Relaxed point defects in ThNiB2O6 (R-3)

Each is one defect in a periodic cell, named by the atoms that it adds and removes. Nearby atoms may have rearranged, and its site needn't be the most stable one. Unless it was free, the lattice is the bulk crystal's, which may come from another functional.

One O vacancy (B24Ni12O71Th12, net moment 2 μB), relaxed in r2SCAN+U:
119
Lattice="7.3177 7.0415 -5.3397 -2.4392 9.858 5.3397 9.7569 -16.8995 0" pbc="T T T"
Th 7.279 7.025 -5.284
B 14.765 -8.327 -4.014
O 15.681 -7.31 -3.988
O 10.338 -1.272 -3.952
O 15.122 -9.635 -3.865
O 10.89 -4.268 -3.857
O 12.955 -3.047 -3.872
B 9.83 0 -3.949
O 10.67 1.083 -3.942
O 7.931 3.072 -3.921
B 7.416 4.341 -3.78
O 6.051 4.517 -3.816
O 8.217 5.448 -3.805
B 12.229 -4.168 -3.664
O 12.983 -5.359 -3.37
Ni 12.255 -7.805 -2.851
Ni 9.726 -2.796 -2.692
Ni 7.375 1.454 -2.741
Ni 14.644 -2.859 -2.633
Ni 4.904 5.658 -2.578
B 13.656 -5.599 -2.122
O 13.789 -6.875 -1.709
O 11.202 2.791 -1.654
O 6.792 -0.082 -1.561
O 9.078 1.694 -1.55
O 9.065 -6.675 -1.541
O 11.38 -2.575 -1.478
B 12.178 -1.455 -1.47
O 8.739 -1.431 -1.482
B 7.37 -1.329 -1.53
O 6.285 2.681 -1.484
B 9.836 2.841 -1.545
O 11.462 -11.181 -1.44
O 8.782 -9.992 -1.411
B 12.178 -10.018 -1.405
B 9.79 -5.506 -1.409
O 14.065 -4.508 -1.413
O 9.104 -4.303 -1.448
O 11.628 -0.197 -1.385
B 4.906 2.783 -1.433
O 4.356 4.043 -1.36
O 3.806 6.854 -1.373
O 8.758 6.987 -1.412
B 7.377 7.06 -1.429
O 6.756 8.29 -1.402
O 11.554 -8.796 -1.255
O 6.207 -5.789 -1.343
O 6.541 -2.415 -1.342
O 13.542 -1.637 -1.329
O 4.11 1.669 -1.29
O 9.273 4.077 -1.252
O 6.618 5.91 -1.341
O 11.107 -5.564 -1.075
Th 4.84 8.516 -0.099
Th 7.231 12.466 -0.073
Th 4.935 -8.374 -0.027
Th 9.728 -8.299 0.03
Th 7.31 -4.2 0.013
Th 5.032 -0.14 0.006
Th 9.764 0.068 0.03
Th 12.169 4.136 -0.019
Th 2.45 4.065 0.078
Th 7.267 4.131 0.05
Th 12.245 -4.046 0.155
O 11.065 1.897 0.872
O 6.054 10.145 1.135
O 1.275 1.444 1.199
O 8.271 2.271 1.208
O 8.179 -6.007 1.337
O 3.444 -2.885 1.306
O 7.674 -0.015 1.268
O 5.976 1.654 1.325
O 8.366 -11.227 1.45
O 5.483 -4.169 1.409
O 8.401 -2.716 1.436
O 10.589 -1.72 1.378
B 7.299 1.309 1.356
O 5.443 4.464 1.435
O 3.455 5.755 1.449
O 0.706 6.847 1.423
O 5.595 6.847 1.411
O 3.082 8.635 1.439
O 3.273 11.004 1.374
B 9.752 -11.229 1.478
O 7.933 -8.354 1.537
B 7.364 -7.103 1.531
O 5.996 -6.991 1.506
O 10.359 -4.073 1.531
B 4.811 -2.966 1.462
B 9.77 -2.828 1.518
O 5.577 -1.822 1.513
O 3.253 0.115 1.5
B 2.606 1.331 1.473
O 0.664 4.466 1.479
B 4.828 5.702 1.476
B 2.486 9.875 1.509
O 10.877 -6.939 1.552
O 3.312 2.509 1.59
Ni 2.413 7.088 2.649
Ni 4.917 -5.684 2.671
Ni 9.778 -5.679 2.731
Ni 7.298 -1.495 2.716
Ni 2.533 -1.41 2.714
Ni 0.036 2.902 2.746
Ni 4.941 2.86 2.7
O 6.553 -5.414 3.901
O 8.685 -4.36 3.859
B 7.321 -4.274 3.859
B 4.98 0 3.926
B 2.413 4.298 3.925
B -0.011 8.407 3.912
O 1.362 8.354 3.923
O 6.712 -3.041 3.972
O 4.152 -1.104 3.991
O 4.451 1.275 4.037
O 1.536 3.237 4.045
O 1.887 5.567 3.964
O -0.763 7.239 3.992
O -0.644 9.628 3.952
